Relaxed structures: Au(001) on MoC(10−10) (tungsten carbide structure)

The metal film is strained to fit the substrate, and the learned potential PET-MAD placed it. DFT then relaxed the substrate's upper half and the film's two nearest planes, with the rest of the film rigid.

The strained film alone (36 Au atoms), relaxed in r2SCAN+rVV10:
36
Lattice="-8.7179 0 0 2.906 -8.4446 0 0 0 27.7435" pbc="T T F"
Au -0.727 -7.003 15.528
Au -1.693 -4.184 15.529
Au -2.67 -1.367 15.527
Au 2.021 -7.596 15.874
Au -3.469 -6.404 15.873
Au 1.052 -4.789 15.877
Au -4.432 -3.591 15.87
Au 0.067 -1.978 15.868
Au -5.405 -0.77 15.87
Au -4.603 -8.412 17.673
Au -5.571 -5.594 17.688
Au -6.54 -2.776 17.664
Au -2.03 -7.473 18.059
Au 0.572 -6.528 18.055
Au -2.996 -4.66 18.055
Au -0.392 -3.716 18.061
Au -3.968 -1.847 18.056
Au -1.366 -0.899 18.057
Au -0.244 -8.409 20.069
Au 2.339 -7.47 20.069
Au -3.796 -6.532 20.069
Au -1.213 -5.594 20.069
Au 1.37 -4.656 20.069
Au -4.765 -3.717 20.069
Au -2.182 -2.779 20.069
Au 0.401 -1.841 20.069
Au -5.733 -0.902 20.069
Au -4.603 -8.409 22.119
Au -2.02 -7.47 22.119
Au 0.563 -6.532 22.119
Au -5.572 -5.594 22.119
Au -2.989 -4.656 22.119
Au -0.406 -3.717 22.119
Au -6.541 -2.779 22.119
Au -3.957 -1.841 22.119
Au -1.374 -0.902 22.119

The substrate's slab alone (36 C and 36 Mo atoms), relaxed in r2SCAN+rVV10:
72
Lattice="-8.7179 0 0 2.906 -8.4446 0 0 0 27.7435" pbc="T T F"
C -5.808 -8.444 5.5
C -2.901 -8.444 5.5
C 0.005 -8.444 5.5
C -5.808 -5.629 5.5
C -2.901 -5.629 5.5
C 0.005 -5.629 5.5
C -5.808 -2.814 5.5
C -2.901 -2.814 5.5
C 0.005 -2.814 5.5
Mo -4.354 -7.036 5.885
Mo -1.448 -7.036 5.885
Mo 1.458 -7.036 5.885
Mo -7.26 -4.221 5.885
Mo -4.354 -4.221 5.885
Mo -1.448 -4.221 5.885
Mo -7.26 -1.406 5.885
Mo -4.354 -1.406 5.885
Mo -1.448 -1.406 5.885
Mo -5.812 -5.63 8.004
Mo -2.906 -5.63 8.004
Mo 0 -5.63 8.004
Mo -5.812 -2.815 8.004
Mo -2.906 -2.815 8.004
Mo 0 -2.815 8.004
Mo -5.812 0 8.004
Mo -2.906 0 8.004
Mo 0 0 8.004
C -4.359 -7.037 8.832
C -1.453 -7.037 8.832
C 1.453 -7.037 8.832
C -4.359 -4.222 8.832
C -1.453 -4.222 8.832
C 1.453 -4.222 8.832
C -7.265 -1.407 8.832
C -4.359 -1.407 8.832
C -1.453 -1.407 8.832
Mo -4.359 -5.63 10.523
Mo -1.453 -5.63 10.523
Mo 1.453 -5.63 10.523
Mo -7.265 -2.815 10.523
Mo -4.359 -2.815 10.523
Mo -1.453 -2.815 10.523
Mo -7.265 -0.001 10.523
Mo -4.359 -0.001 10.523
Mo -1.453 -0.001 10.523
C -5.812 -7.038 11.349
C -2.906 -7.038 11.349
C 0 -7.038 11.349
C -5.812 -4.223 11.349
C -2.906 -4.223 11.349
C 0 -4.223 11.349
C -5.812 -1.408 11.349
C -2.906 -1.408 11.349
C 0 -1.408 11.349
Mo -5.812 -5.631 13.059
Mo -2.906 -5.631 13.059
Mo 0 -5.631 13.059
Mo -5.812 -2.816 13.059
Mo -2.906 -2.816 13.059
Mo 0 -2.816 13.059
Mo -5.812 -0.001 13.059
Mo -2.906 -0.001 13.059
Mo 0 -0.001 13.059
C -4.359 -7.038 13.657
C -1.453 -7.038 13.657
C 1.453 -7.038 13.657
C -4.359 -4.223 13.657
C -1.453 -4.223 13.657
C 1.453 -4.223 13.657
C -7.265 -1.408 13.657
C -4.359 -1.408 13.657
C -1.453 -1.408 13.657

The strained film alone (36 Au atoms), relaxed in r2SCAN+rVV10:
36
Lattice="-8.7179 0 0 2.906 -8.4446 0 0 0 27.7435" pbc="T T F"
Au -0.083 -7.713 15.858
Au -6.218 -6.775 15.858
Au -3.635 -5.837 15.858
Au -1.052 -4.898 15.858
Au -7.187 -3.96 15.858
Au -4.604 -3.022 15.858
Au -2.021 -2.084 15.858
Au -8.155 -1.145 15.858
Au -5.572 -0.207 15.858
Au -4.441 -7.712 17.932
Au -1.858 -6.774 17.932
Au 0.725 -5.835 17.932
Au -5.41 -4.897 17.932
Au -2.827 -3.959 17.932
Au -0.244 -3.021 17.932
Au -6.379 -2.082 17.932
Au -3.796 -1.144 17.932
Au -1.213 -0.206 17.932
Au -0.079 -7.708 20.03
Au -6.213 -6.77 20.03
Au -3.63 -5.831 20.03
Au -1.047 -4.893 20.03
Au -7.182 -3.955 20.03
Au -4.599 -3.016 20.03
Au -2.016 -2.078 20.03
Au -8.151 -1.14 20.03
Au -5.568 -0.202 20.03
Au -4.438 -7.708 22.08
Au -1.854 -6.77 22.08
Au 0.729 -5.831 22.08
Au -5.406 -4.893 22.08
Au -2.823 -3.955 22.08
Au -0.24 -3.016 22.08
Au -6.375 -2.078 22.08
Au -3.792 -1.14 22.08
Au -1.209 -0.202 22.08
